Relaxed point defects in Ga2AsTe (P-3m1)

Each is one defect in a periodic cell, named by the atoms that it adds and removes. Nearby atoms may have rearranged, and its site needn't be the most stable one. Unless it was free, the lattice is the bulk crystal's, which may come from another functional.

One interstitial As atom (As15Ga28Te14, charge -3), relaxed in r2SCAN+rVV10:
57
Lattice="8.0847 7.0016 0 -2.0212 10.5023 0 0 0 14.9744" pbc="T T T"
Ga -0.004 7.049 1.226
Ga 6.056 10.413 1.182
Ga -2.014 10.502 1.228
Ga 1.998 10.536 1.16
Ga 4.118 14.04 1.159
Ga 1.979 3.484 1.251
Ga 4.056 7.018 1.262
As 3.999 9.361 2.04
As 6.097 12.77 1.966
As 2.085 12.882 1.953
As 2.017 5.838 2.065
As 6.096 5.838 2.125
As 0.02 9.363 2.125
As 0.001 2.309 2.151
Ga 1.965 12.836 4.345
Ga 6.051 12.948 4.349
Ga 4.142 9.412 4.443
Ga 2.003 5.914 4.464
Ga 6.07 5.895 4.534
Ga 0.002 9.408 4.53
Ga -0.004 2.355 4.552
Te -0.015 4.742 5.691
Te 4.024 4.698 5.654
Te 2.063 8.249 5.696
Te 4.05 11.794 5.668
Te 0.03 11.732 5.815
Te 6.077 15.186 5.772
Te 6.076 8.224 5.867
As 0.001 0.004 7.484
Te 6.037 5.78 9.148
Te -0.008 9.285 9.106
Te -0.01 2.326 9.195
Te 2.015 5.716 9.303
Te 4.001 9.261 9.272
Te 2.039 12.814 9.317
Te 6.077 12.768 9.28
Ga 6.063 8.102 10.436
Ga -0.006 11.615 10.435
Ga 6.067 15.156 10.417
Ga 1.924 8.097 10.526
Ga 4.059 11.595 10.506
Ga 0.012 4.563 10.621
Ga 4.105 4.679 10.626
As 6.043 8.147 12.841
As -0.035 11.672 12.843
As 6.061 15.201 12.818
As 2.061 8.148 12.928
As 4.044 11.674 12.903
As 3.974 4.628 13.017
As -0.038 4.737 13.003
Ga 8.076 7.007 13.742
Ga 2.006 10.492 13.703
Ga 6.063 10.459 13.743
Ga 4.082 14.028 13.716
Ga 1.942 3.47 13.81
Ga 4.064 6.974 13.806
Ga 0.004 7.094 13.787

One interstitial As atom (As15Ga28Te14, charge +2, atomic moments summing to 0.6 μB), relaxed in r2SCAN+rVV10:
57
Lattice="8.0847 7.0016 0 -2.0212 10.5023 0 0 0 14.9744" pbc="T T T"
Ga 0.008 0.029 1.218
Ga 2.02 3.543 1.233
Ga 0.03 7.009 1.22
Ga 4.029 7.027 1.232
Ga 2.045 10.531 1.213
Ga 6.075 10.568 1.248
Ga 4.047 14.031 1.211
As 6.077 5.856 2.034
As 0.033 9.351 2.02
As 2.041 12.866 2.023
As 0.019 2.367 2.053
As 2.041 5.858 2.097
As 4.08 9.367 2.086
As 6.092 12.904 2.081
Ga 0.066 2.398 4.433
Ga 6.053 5.865 4.411
Ga 0.078 9.379 4.403
Ga 2.116 12.94 4.406
Ga 2.052 5.871 4.489
Ga 3.946 9.44 4.471
Ga 6.125 12.805 4.478
Te 0.103 11.724 5.641
Te 4.095 4.729 5.742
Te 6.127 8.205 5.687
Te 4.091 11.743 5.742
Te 6.118 15.279 5.679
Te 0.056 4.694 5.761
Te 2.035 8.206 5.769
As -0.002 0.005 7.484
Te 1.972 5.765 9.227
Te 4.028 9.303 9.202
Te 1.965 12.781 9.229
Te 6.009 12.821 9.206
Te -0.056 2.233 9.289
Te 5.957 5.787 9.327
Te -0.061 9.306 9.279
Ga -0.063 4.707 10.492
Ga 2.116 8.068 10.499
Ga 4.013 11.641 10.477
Ga 5.998 15.119 10.531
Ga 3.946 4.569 10.564
Ga 5.986 8.131 10.566
Ga 0.008 11.643 10.558
As -0.028 4.605 12.889
As 4.023 4.643 12.947
As 1.983 8.143 12.884
As 6.031 8.159 12.949
As -0.016 11.653 12.935
As 4.022 11.652 12.869
As 6.044 15.143 12.913
Ga -0.012 6.942 13.719
Ga 2.034 10.483 13.736
Ga 6.032 10.501 13.748
Ga 4.044 13.966 13.736
Ga 2.017 3.478 13.759
Ga 4.019 6.979 13.755
Ga 6.055 17.48 13.753

One interstitial As atom (As15Ga28Te14, charge -2, atomic moments summing to 0.6 μB), relaxed in r2SCAN+rVV10:
57
Lattice="8.0847 7.0016 0 -2.0212 10.5023 0 0 0 14.9744" pbc="T T T"
Ga 4.054 7.009 1.247
Ga 0.013 7.05 1.219
Ga 6.068 10.416 1.195
Ga -2.005 10.503 1.229
Ga 2.009 10.526 1.186
Ga 4.118 14.03 1.156
Ga 1.998 3.488 1.252
As 6.111 12.776 1.953
As 2.093 12.875 1.961
As 0.019 2.311 2.138
As 2.028 5.836 2.069
As 6.1 5.83 2.097
As 4.023 9.345 2.071
As 0.026 9.354 2.125
Ga 1.996 12.839 4.349
Ga 6.09 12.935 4.333
Ga 0.033 2.356 4.534
Ga 2.019 5.888 4.465
Ga 6.088 5.859 4.498
Ga 0.005 9.405 4.524
Ga 4.058 9.411 4.466
Te 0.005 4.727 5.695
Te 4.049 4.693 5.67
Te 2.052 8.217 5.725
Te 4.082 11.77 5.654
Te 6.082 8.206 5.789
Te 0.061 11.731 5.797
Te 6.089 15.165 5.756
As 0 0.003 7.485
Te -0.024 2.347 9.211
Te 6.005 5.777 9.172
Te -0.018 9.304 9.181
Te 4.014 9.295 9.246
Te 1.983 5.74 9.317
Te 2.013 12.819 9.296
Te 6.058 12.782 9.273
Ga 6.061 8.104 10.443
Ga 6.031 15.152 10.436
Ga 2.007 8.1 10.504
Ga 4.042 11.625 10.505
Ga -0.025 11.653 10.469
Ga -0.026 4.576 10.636
Ga 4.069 4.67 10.62
As 6.04 8.155 12.843
As 6.043 15.2 12.832
As 2.036 8.165 12.898
As -0.04 11.68 12.87
As 4.035 11.675 12.9
As 3.968 4.637 13.007
As -0.05 4.733 13.016
Ga 8.068 7.006 13.745
Ga 2.007 10.502 13.718
Ga 4.063 14.023 13.715
Ga 1.944 3.48 13.812
Ga 4.053 6.986 13.779
Ga -0.007 7.091 13.773
Ga 6.049 10.458 13.75

One interstitial Te atom (As14Ga28Te15, charge +2), relaxed in r2SCAN+rVV10:
57
Lattice="8.0847 7.0016 0 -2.0212 10.5023 0 0 0 14.9744" pbc="T T T"
Te 1.486 2.383 0.507
Ga 0.024 6.958 1.189
Ga 4.105 7.109 1.224
Ga 1.879 10.578 1.183
Ga 5.912 10.601 1.156
Ga 4.183 13.948 1.229
Ga 5.941 17.251 1.191
Ga 2.844 3.874 2.019
As 5.965 5.727 2.116
As -0.024 9.299 2.082
As 3.964 9.426 2.057
As 6.179 12.83 2.144
As 7.619 9.101 2.162
As 2.112 6.086 2.298
As 2.445 12.693 2.449
Ga 0.102 2.436 4.501
Ga 6.117 5.858 4.494
Ga 0.047 9.355 4.475
Ga 4.094 9.418 4.456
Ga 6.13 12.88 4.542
Ga 2.126 5.975 4.692
Ga 2.224 12.857 4.82
Te 6.14 8.22 5.675
Te 0.051 11.697 5.743
Te 0.093 4.733 5.785
Te 2.1 8.326 5.821
Te 6.121 15.228 5.75
Te 4.153 4.761 5.887
Te 4.252 11.63 5.916
Te -0.088 2.239 9.122
Te -0.041 9.139 9.119
Te 5.971 12.785 9.127
Te 2.021 5.759 9.248
Te 4.009 9.231 9.234
Te 1.994 12.774 9.175
Te 6.034 5.757 9.273
Ga -0.046 11.505 10.219
Ga -0.088 4.604 10.306
Ga 4.009 11.585 10.423
Ga 4.036 4.569 10.507
Ga 1.989 8.101 10.49
Ga 6.044 8.101 10.491
Ga 6.042 15.056 10.474
As -0.077 11.503 12.598
As -0.166 4.689 12.694
As 3.993 11.612 12.818
As 3.994 4.608 12.925
As 6.016 8.107 12.882
As 1.972 8.16 12.886
As 6.01 15.074 12.865
Ga 1.854 3.424 13.049
Ga -0.005 6.953 13.708
Ga 6.015 10.445 13.687
Ga 1.97 10.523 13.684
Ga 4.02 13.882 13.75
Ga 6.011 17.402 13.684
Ga 3.982 6.977 13.754

One interstitial Te atom (As14Ga28Te15, charge +4), relaxed in r2SCAN+rVV10:
57
Lattice="8.0847 7.0016 0 -2.0212 10.5023 0 0 0 14.9744" pbc="T T T"
Ga 2.012 3.468 1.23
Ga 0.028 6.91 1.236
Ga 3.986 6.999 1.196
Ga 6.036 10.535 1.247
Ga 4.111 13.986 1.226
Ga 8.07 7.069 1.98
Ga 2.025 10.564 1.98
As 2.058 5.794 2.123
As 6.026 5.822 2.091
As 4.079 9.297 2.114
As 6.09 12.833 2.135
As -0.01 2.451 2.241
As 2.045 12.955 2.211
As 0.002 9.151 2.475
Ga 2.018 5.89 4.52
Ga 6.055 5.919 4.517
Ga 4.07 9.388 4.536
Ga 6.076 12.904 4.53
Ga 0.003 2.485 4.641
Ga 2.061 12.967 4.614
Ga -0.002 9.432 4.919
Te 0.012 4.813 5.832
Te 4.067 4.793 5.805
Te 2.108 8.195 5.825
Te 6.091 8.238 5.782
Te 4.074 11.719 5.762
Te 5.986 15.208 5.84
Te 0.028 11.84 5.879
Te -0.035 9.156 9.098
Te 2.094 12.8 9.137
Te -0.094 2.308 9.153
Te 2.001 5.696 9.153
Te 6.031 5.785 9.209
Te 4.022 9.28 9.195
Te 6.032 12.707 9.165
Ga -0.005 11.57 10.05
Ga 2.026 8.03 10.336
Ga 4.028 4.604 10.445
Ga 6.03 8.112 10.44
Ga 6.017 15.033 10.361
Ga -0.011 4.615 10.459
Ga 4.048 11.594 10.469
As -0.004 11.866 12.493
As 2.03 8.048 12.735
As 4.014 4.67 12.84
As 6.042 15.057 12.763
As -0.044 4.71 12.856
As 6.021 8.206 12.861
As 4.071 11.682 12.894
Ga 2.027 10.43 13.01
Ga 6.06 17.45 12.974
Ga 1.989 3.602 13.743
Ga 0.008 7.035 13.748
Ga 4.068 6.964 13.73
Ga 3.976 14.026 13.749
Ga 6.114 10.503 13.782
Te 0.001 10.514 14.97

One interstitial Te atom (As14Ga28Te15, charge -2), relaxed in r2SCAN+rVV10:
57
Lattice="8.0847 7.0016 0 -2.0212 10.5023 0 0 0 14.9744" pbc="T T T"
Ga 4.119 14.041 1.148
Ga 0.007 0.007 1.223
Ga 0.019 7.057 1.239
Ga 6.056 10.42 1.161
Ga 1.988 10.552 1.151
Ga 1.981 3.499 1.253
Ga 4.056 6.995 1.259
As 6.108 12.769 1.924
As 2.089 12.896 1.933
As 3.988 9.359 1.975
As -0.002 2.321 2.114
As 2.025 5.838 2.083
As 6.097 5.836 2.092
As 0.023 9.371 2.099
Ga 4.008 9.434 4.346
Ga 2.036 12.908 4.302
Ga 6.074 12.866 4.288
Ga -0.008 2.368 4.498
Ga 2.011 5.903 4.475
Ga 6.061 5.895 4.482
Ga 0.001 9.407 4.487
Te 4.053 11.768 5.618
Te 6.071 15.109 5.628
Te -0.009 4.722 5.687
Te 4.048 4.714 5.677
Te 2.034 8.249 5.698
Te 5.954 8.291 5.662
Te 0.101 11.782 5.662
Te 0.002 0.004 7.485
Te -0.008 2.402 9.341
Te 5.963 5.727 9.306
Te 0.112 9.219 9.307
Te 4.029 9.262 9.27
Te 2.017 12.798 9.295
Te 6.071 12.786 9.281
Te 2.007 5.746 9.351
Ga 6.062 8.103 10.48
Ga 0.004 11.614 10.486
Ga 4.052 11.606 10.495
Ga 6.074 15.14 10.47
Ga 2.057 8.077 10.624
Ga -0.012 4.645 10.682
Ga 4.025 4.606 10.665
As 6.04 8.138 12.868
As -0.036 11.674 12.876
As 4.037 11.672 12.887
As 6.065 15.189 12.854
As 3.973 4.616 13.034
As -0.045 4.74 13.045
As 2.074 8.152 12.995
Ga 8.076 7 13.747
Ga 2.006 10.516 13.709
Ga 6.043 10.451 13.73
Ga 4.081 14.012 13.714
Ga 1.944 3.469 13.819
Ga 4.075 6.959 13.818
Ga 0.006 7.089 13.808

One interstitial Te atom (As14Ga28Te15, charge -1, atomic moments summing to 0.6 μB), relaxed in r2SCAN+rVV10:
57
Lattice="8.0847 7.0016 0 -2.0212 10.5023 0 0 0 14.9744" pbc="T T T"
Ga 4.116 14.035 1.146
Ga 0.033 7.058 1.229
Ga 6.059 10.419 1.175
Ga -2.008 10.507 1.222
Ga 2.011 10.537 1.168
Ga 1.992 3.502 1.256
Ga 4.048 6.996 1.253
As 6.116 12.774 1.912
As 2.094 12.886 1.937
As 4.013 9.344 2.037
As 0.01 2.319 2.102
As 2.031 5.837 2.089
As 6.098 5.829 2.073
As 0.032 9.366 2.09
Ga 6.115 12.825 4.272
Ga 2.099 12.914 4.303
Ga 3.965 9.422 4.413
Ga 0.043 2.362 4.481
Ga 6.08 5.842 4.46
Ga 2.03 5.877 4.478
Ga 0.018 9.392 4.471
Te 6.019 8.236 5.648
Te 0.16 11.772 5.626
Te 4.099 11.753 5.632
Te 6.101 15.067 5.593
Te 0.012 4.7 5.691
Te 4.07 4.698 5.695
Te 2.027 8.212 5.735
Te -0.001 0.004 7.485
Te 4.037 9.3 9.237
Te 5.902 5.737 9.34
Te 1.965 5.757 9.338
Te 0.042 9.274 9.322
Te 1.994 12.813 9.273
Te 6.052 12.811 9.276
Te -0.037 2.443 9.376
Ga 6.046 8.117 10.498
Ga 4.034 11.636 10.492
Ga -0.016 11.67 10.51
Ga 6.017 15.148 10.488
Ga 2.096 8.09 10.556
Ga 3.966 4.596 10.664
Ga -0.052 4.685 10.696
As 6.031 8.143 12.878
As 2.05 8.166 12.932
As -0.036 11.681 12.896
As 4.033 11.672 12.881
As 6.052 15.192 12.867
As 3.968 4.624 13.03
As -0.052 4.736 13.056
Ga 8.071 7.002 13.748
Ga 2.014 10.516 13.714
Ga 6.031 10.452 13.739
Ga 4.069 14.008 13.711
Ga 1.947 3.476 13.822
Ga 4.052 6.973 13.799
Ga 0.004 7.091 13.793

As in place of one Ga atom (As15Ga27Te14, charge -2), loosely relaxed in r2SCAN+rVV10:
56
Lattice="8.0847 7.0016 0 -2.0212 10.5023 0 0 0 14.9744" pbc="T T T"
Ga 6.014 10.541 1.084
Ga 1.965 3.497 1.238
Ga 1.983 10.529 1.231
Ga 4.029 13.994 1.242
Ga 6.052 17.461 1.169
Ga -0.022 7.004 1.251
Ga 3.975 7 1.28
As -0.091 2.306 1.919
As 6.047 5.839 2.045
As -0.006 9.345 2.096
As 4.031 9.361 2.056
As 6.062 12.809 2.057
As 2 12.852 2.103
As 1.968 5.802 2.176
As -0.451 2.941 4.32
Ga 6.186 5.844 4.445
Ga 6.296 12.14 4.397
Ga 3.977 9.375 4.466
Ga -0.056 9.453 4.518
Ga 1.984 12.847 4.517
Ga 1.985 5.862 4.615
Te 6.099 15.089 5.598
Te 4.138 4.739 5.686
Te 1.999 8.248 5.7
Te 6.046 8.252 5.653
Te 4.051 11.691 5.715
Te 0.04 11.722 5.766
Te 0.207 5.039 6.313
Te -0.051 2.299 9.233
Te 6.058 5.817 9.21
Te -0.025 9.317 9.216
Te 4.017 9.325 9.218
Te 6.03 12.827 9.202
Te 1.951 12.858 9.188
Te 2.039 5.852 9.262
Ga 3.99 11.688 10.44
Ga -0.011 4.659 10.457
Ga 4.055 4.659 10.515
Ga 6.027 8.143 10.503
Ga 2.01 8.181 10.511
Ga -0.023 11.653 10.475
Ga 6.059 15.147 10.483
As -0.031 4.679 12.849
As 3.98 11.685 12.826
As 4.019 4.662 12.907
As 6.01 8.148 12.889
As 1.99 8.183 12.896
As -0.032 11.684 12.866
As 6.037 15.164 12.871
Ga 6.009 10.514 13.645
Ga 8.073 6.992 13.716
Ga 1.99 3.511 13.754
Ga -0.013 7 13.766
Ga 3.996 6.989 13.794
Ga 1.997 10.521 13.755
Ga 4.033 13.992 13.762

As in place of one Ga atom (As15Ga27Te14, charge +1, atomic moments summing to 0.6 μB), loosely relaxed in r2SCAN+rVV10:
56
Lattice="8.0847 7.0016 0 -2.0212 10.5023 0 0 0 14.9744" pbc="T T T"
Ga 2.09 3.517 1.184
Ga -0.008 6.958 1.216
Ga 3.964 7.042 1.21
Ga 6.015 10.519 1.184
Ga 2.092 10.553 1.211
Ga 4.049 13.963 1.209
As 8.078 7.025 1.307
As 0.024 2.431 2.057
As 2.005 5.817 2.108
As 5.967 5.822 2.071
As 0.119 9.319 2.068
As 4.067 9.341 2.112
As 2.048 12.848 2.115
As 6.07 12.831 2.103
Ga 0.011 2.346 4.472
Ga 2.019 5.854 4.495
Ga 6.062 5.879 4.475
Ga 0.011 9.383 4.471
Ga 4.043 9.378 4.503
Ga 2.038 12.88 4.504
Ga 6.073 12.866 4.492
Te 0.008 4.675 5.733
Te 4.067 4.713 5.746
Te 2.023 8.195 5.731
Te 6.086 8.2 5.731
Te 0.018 11.703 5.734
Te 6.08 15.221 5.71
Te 4.063 11.71 5.76
Te -0.019 2.296 9.247
Te 1.999 5.796 9.238
Te 4.027 9.304 9.242
Te 1.99 12.8 9.242
Te 6.053 5.794 9.251
Te -0.028 9.296 9.252
Te 6.058 12.819 9.255
Ga -0.008 4.631 10.498
Ga 4.03 4.632 10.489
Ga 2.013 8.132 10.489
Ga 6.056 8.129 10.497
Ga -0.016 11.63 10.503
Ga 4.037 11.645 10.476
Ga 6.054 15.148 10.526
As -0.013 4.667 12.89
As 4.036 4.671 12.881
As 2.004 8.172 12.882
As 6.029 8.169 12.907
As 0.004 11.673 12.912
As 4.027 11.673 12.865
As 6.052 15.165 12.934
Ga 2.027 3.515 13.724
Ga 4.015 6.99 13.745
Ga 8.079 7.022 13.673
Ga 2.044 10.491 13.746
Ga 6.054 10.513 13.722
Ga 4.025 13.989 13.744
Ga 0.017 6.991 13.751

As in place of one Ga atom (As15Ga27Te14, charge -1, atomic moments summing to 0.5 μB), relaxed in r2SCAN+rVV10:
56
Lattice="8.0847 7.0016 0 -2.0212 10.5023 0 0 0 14.9744" pbc="T T T"
Ga 6.039 10.513 1.143
Ga 6.063 17.389 1.141
Ga 1.981 3.48 1.227
Ga -0.01 6.967 1.24
Ga 1.991 10.502 1.221
Ga 4.054 13.953 1.245
Ga 3.971 6.971 1.265
As -0.055 2.227 1.892
As 6.047 5.806 2.023
As 4.039 9.337 2.043
As 0.004 9.308 2.081
As 2.013 12.831 2.084
As 6.092 12.795 2.133
As 1.974 5.784 2.179
As -0.352 2.857 4.237
Ga 6.109 5.907 4.407
Ga 4.021 9.453 4.435
Ga -0.023 9.507 4.478
Ga 2.005 12.914 4.486
Ga 1.952 5.93 4.606
Ga 6.221 12.784 4.564
Te 6.085 8.293 5.617
Te 4.098 4.794 5.694
Te 2.029 8.338 5.696
Te -0.027 11.827 5.686
Te 4.063 11.764 5.714
Te 6.067 15.276 5.682
Te 0.082 5.147 6.25
Te -0.057 2.263 9.248
Te 6.031 5.792 9.237
Te -0.031 9.285 9.217
Te 4.02 9.273 9.228
Te 1.96 12.807 9.206
Te 6.017 12.788 9.218
Te 2.026 5.782 9.262
Ga -0.023 4.621 10.471
Ga 4.042 4.608 10.533
Ga 1.999 8.13 10.495
Ga 6.026 8.109 10.536
Ga -0.026 11.62 10.485
Ga 3.992 11.629 10.455
Ga 6.043 15.117 10.473
As 3.989 11.641 12.842
As -0.024 4.649 12.859
As 4.032 4.628 12.924
As 1.987 8.148 12.885
As 6.016 8.13 12.921
As -0.031 11.647 12.873
As 6.043 15.123 12.858
Ga 1.997 3.478 13.745
Ga 1.997 10.481 13.747
Ga 6.028 10.501 13.685
Ga 6.053 17.446 13.695
Ga -0.011 6.969 13.756
Ga 3.992 6.965 13.782
Ga 4.053 13.95 13.759

Te in place of one Ga atom (As14Ga27Te15, charge +1), relaxed in r2SCAN+rVV10:
56
Lattice="8.0847 7.0016 0 -2.0212 10.5023 0 0 0 14.9744" pbc="T T T"
Ga 2.167 3.523 1.208
Ga -0.001 6.851 1.227
Ga 3.852 7.081 1.237
Ga 2.196 10.53 1.204
Ga 6.024 10.626 1.213
Ga 3.957 13.922 1.224
Te 0.003 0.026 1.569
As 0.352 9.157 2.039
As 0.049 2.805 2.141
As 5.706 5.724 2.059
As 4.142 9.364 2.131
As 6.008 12.912 2.142
As 1.976 5.778 2.181
As 2.027 12.774 2.166
Ga 5.998 5.848 4.436
Ga 0.07 9.344 4.415
Ga 0.017 2.468 4.515
Ga 4.049 9.386 4.521
Ga 6.063 12.874 4.534
Ga 2.011 5.85 4.576
Ga 2.04 12.873 4.554
Te 6.107 8.188 5.678
Te -0.008 11.677 5.689
Te 6.075 15.266 5.653
Te 4.059 4.696 5.809
Te 2.046 8.209 5.776
Te 4.064 11.704 5.804
Te -0.011 4.741 5.866
Te 2.012 5.796 9.247
Te -0.022 2.269 9.285
Te 6.079 5.795 9.292
Te -0.033 9.298 9.287
Te 4.054 9.269 9.272
Te 1.966 12.784 9.281
Te 6.064 12.841 9.274
Ga 0.001 4.622 10.492
Ga 4.042 4.634 10.499
Ga 2.011 8.128 10.501
Ga 4.047 11.631 10.457
Ga 6.066 8.115 10.57
Ga -0.026 11.613 10.564
Ga 6.067 15.144 10.59
As 4.042 11.659 12.838
As 0.002 4.639 12.88
As 4.039 4.668 12.887
As 1.994 8.164 12.888
As 6.021 8.169 12.984
As 0.013 11.662 12.975
As 6.052 15.134 13.003
Ga 8.078 6.995 13.702
Ga 2.078 10.483 13.749
Ga 2.043 3.517 13.752
Ga 0.034 6.942 13.766
Ga 3.984 6.982 13.777
Ga 6.062 10.532 13.755
Ga 4.002 13.952 13.761

Te in place of one Ga atom (As14Ga27Te15, charge -1), relaxed in r2SCAN+rVV10:
56
Lattice="8.0847 7.0016 0 -2.0212 10.5023 0 0 0 14.9744" pbc="T T T"
Ga 2.108 3.552 1.089
Ga 6.027 17.357 1.146
Ga 0.011 6.952 1.232
Ga 4.019 6.986 1.245
Ga 2.046 10.479 1.231
Ga 6.069 10.502 1.199
Ga 4.074 13.982 1.292
As 0.102 2.251 1.695
As 0.007 9.302 2.035
As 2.018 5.797 2.138
As 6.039 5.826 2.134
As 4.088 9.318 2.103
As 2.033 12.814 2.07
As 6.117 12.792 2.17
Te 0.428 2.855 4.201
Ga -0.043 9.287 4.423
Ga 5.975 6.016 4.542
Ga 4.109 9.35 4.512
Ga 2.072 12.86 4.47
Ga 1.901 5.735 4.584
Ga 6.131 12.897 4.597
Te 4.032 4.645 5.73
Te 2.023 8.261 5.653
Te 0.065 11.64 5.688
Te 4.085 11.713 5.726
Te 5.98 15.298 5.703
Te 5.837 8.139 5.99
Te -0.058 5.185 6.278
Te -0.039 2.279 9.231
Te 2.016 5.801 9.242
Te 6.056 5.813 9.181
Te -0.038 9.291 9.231
Te 1.968 12.794 9.238
Te 5.983 12.794 9.24
Te 3.989 9.313 9.257
Ga -0.028 4.632 10.452
Ga 4.072 4.647 10.468
Ga 1.991 8.134 10.505
Ga 6.025 8.127 10.493
Ga -0.035 11.622 10.507
Ga 3.989 11.632 10.524
Ga 6.021 15.129 10.477
As 0.003 4.652 12.839
As 4.103 4.663 12.849
As 2.004 8.142 12.893
As 6.039 8.152 12.887
As -0.01 11.652 12.896
As 4.029 11.66 12.91
As 6.069 15.131 12.859
Ga 2.081 3.525 13.641
Ga 6.079 10.5 13.723
Ga 6.05 17.45 13.696
Ga 0.004 6.96 13.754
Ga 4.036 6.975 13.763
Ga 2.025 10.471 13.757
Ga 4.081 13.988 13.796

Te in place of one Ga atom (As14Ga27Te15, charge -3), loosely relaxed in r2SCAN+rVV10:
56
Lattice="8.0847 7.0016 0 -2.0212 10.5023 0 0 0 14.9744" pbc="T T T"
Ga 6.011 10.502 1.114
Ga 6.031 17.419 1.095
Ga 2.085 3.513 1.229
Ga 4.059 6.988 1.237
Ga 2.007 10.455 1.22
Ga 0.027 6.983 1.251
Ga 4.085 13.986 1.278
As 0.002 2.3 1.745
As 2.055 5.814 2.135
As 6.085 5.818 2.096
As -0.021 9.337 2.067
As 4.058 9.322 2.065
As 2.063 12.786 2.065
As 6.125 12.792 2.107
Te 7.226 8.857 4.164
Ga 6.253 6.252 4.52
Ga 4.499 9.299 4.499
Ga 0.087 9.458 4.492
Ga 2.081 12.789 4.476
Ga 6.266 12.882 4.532
Ga 2.075 5.853 4.57
Te 4.208 4.654 5.553
Te 2.158 8.285 5.561
Te 4.222 11.691 5.641
Te 6.124 15.298 5.659
Te 0.185 11.694 5.795
Te 0.123 4.899 5.945
Te 5.625 7.883 6.614
Te -0.048 2.271 9.211
Te 6.018 5.723 9.248
Te 2.026 5.771 9.218
Te -0.052 9.266 9.216
Te 6.014 12.749 9.191
Te 1.964 12.796 9.191
Te 3.943 9.32 9.254
Ga -0.009 4.616 10.456
Ga 4.028 4.578 10.534
Ga 1.966 8.102 10.497
Ga 5.999 8.106 10.454
Ga -0.031 11.62 10.471
Ga 3.98 11.643 10.491
Ga 6.035 15.071 10.478
As -0.01 4.639 12.849
As 6.037 8.128 12.844
As 4.041 4.618 12.909
As 2.002 8.12 12.878
As -0.018 11.635 12.861
As 3.991 11.656 12.862
As 6.059 15.09 12.856
Ga 2.006 10.454 13.749
Ga 6.032 10.488 13.665
Ga 6.057 17.421 13.658
Ga 2.019 3.469 13.755
Ga 0.01 6.954 13.777
Ga 4.037 6.959 13.762
Ga 4.056 13.959 13.802

Te in place of one Ga atom (As14Ga27Te15, charge +2, atomic moments summing to 0.6 μB), relaxed in r2SCAN+rVV10:
56
Lattice="8.0847 7.0016 0 -2.0212 10.5023 0 0 0 14.9744" pbc="T T T"
Ga 2.143 3.554 1.204
Ga -0.001 6.879 1.216
Ga 3.917 7.083 1.218
Ga 2.133 10.566 1.204
Ga 5.989 10.582 1.208
Ga 4.019 13.906 1.214
Te -0.002 0.018 1.446
As 5.791 5.716 2.133
As 0.284 9.189 2.122
As 4.08 9.359 2.146
As 0.03 2.687 2.156
As 2.018 5.821 2.175
As 2.031 12.825 2.164
As 6.053 12.864 2.157
Ga 6.033 5.875 4.527
Ga 0.034 9.367 4.512
Ga 4.041 9.393 4.537
Ga 0.016 2.427 4.556
Ga 2.017 5.865 4.571
Ga 2.043 12.883 4.556
Ga 6.069 12.875 4.55
Te 6.091 8.215 5.736
Te 0.01 11.702 5.745
Te 6.075 15.244 5.726
Te 0.005 4.727 5.84
Te 4.057 4.709 5.81
Te 2.04 8.214 5.788
Te 4.063 11.713 5.805
Te -0.023 2.277 9.278
Te 2.009 5.787 9.259
Te 6.067 5.791 9.283
Te -0.025 9.293 9.282
Te 4.039 9.274 9.259
Te 1.984 12.784 9.272
Te 6.06 12.817 9.265
Ga -0.004 4.622 10.498
Ga 4.039 4.625 10.5
Ga 2.015 8.123 10.5
Ga 6.055 8.117 10.531
Ga -0.018 11.621 10.529
Ga 4.045 11.623 10.468
Ga 6.062 15.131 10.546
As -0.007 4.65 12.89
As 4.036 4.659 12.891
As 2.005 8.16 12.892
As 6.012 8.177 12.943
As 0.022 11.672 12.94
As 4.034 11.655 12.854
As 6.053 15.118 12.958
Ga 6.056 17.492 13.542
Ga 2.028 3.517 13.745
Ga 2.063 10.476 13.744
Ga 6.061 10.527 13.747
Ga 4.007 13.956 13.749
Ga 0.035 6.96 13.755
Ga 4.002 6.972 13.756

Te in place of one Ga atom (As14Ga27Te15, charge -2, atomic moments summing to 0.6 μB), loosely relaxed in r2SCAN+rVV10:
56
Lattice="8.0847 7.0016 0 -2.0212 10.5023 0 0 0 14.9744" pbc="T T T"
Ga 6.065 10.523 1.144
Ga 6.06 17.398 1.077
Ga 2.145 3.554 1.188
Ga 0.04 6.977 1.236
Ga 4.065 6.985 1.244
Ga 2.071 10.447 1.244
Ga 4.099 13.998 1.277
As 0.092 2.299 1.638
As 0.009 9.331 2.046
As 2.081 12.793 2.049
As 2.056 5.824 2.149
As 6.092 5.832 2.094
As 4.137 9.308 2.142
As 6.135 12.813 2.122
Te 7.428 8.848 4.062
Ga 2.024 12.862 4.442
Ga 6.185 6.188 4.519
Ga -0.008 9.439 4.453
Ga 6.219 12.88 4.549
Ga 1.99 5.852 4.575
Ga 4.254 9.341 4.605
Te 4.12 4.685 5.599
Te 2.024 8.299 5.622
Te 0.026 11.75 5.683
Te 4.114 11.76 5.683
Te 6.063 15.292 5.676
Te 0.052 4.939 6.011
Te 5.595 7.98 6.422
Te -0.013 2.232 9.234
Te 6.06 5.731 9.238
Te 2.028 5.757 9.21
Te -0.032 9.253 9.235
Te 6.036 12.721 9.194
Te 1.976 12.768 9.216
Te 3.976 9.292 9.275
Ga 0.007 4.58 10.466
Ga 4.045 4.595 10.495
Ga 1.986 8.079 10.499
Ga 6.032 8.089 10.49
Ga -0.008 11.584 10.523
Ga 4.003 11.623 10.5
Ga 6.055 15.034 10.481
As 6.073 15.071 12.848
As 0.008 4.62 12.857
As 4.074 4.634 12.868
As 2.014 8.112 12.878
As 6.05 8.132 12.87
As 0.004 11.619 12.908
As 4.01 11.649 12.868
Ga 2.068 3.484 13.728
Ga 6.04 10.491 13.691
Ga 6.058 17.397 13.652
Ga 0.021 6.937 13.762
Ga 4.045 6.96 13.765
Ga 2.043 10.433 13.768
Ga 4.062 13.962 13.794
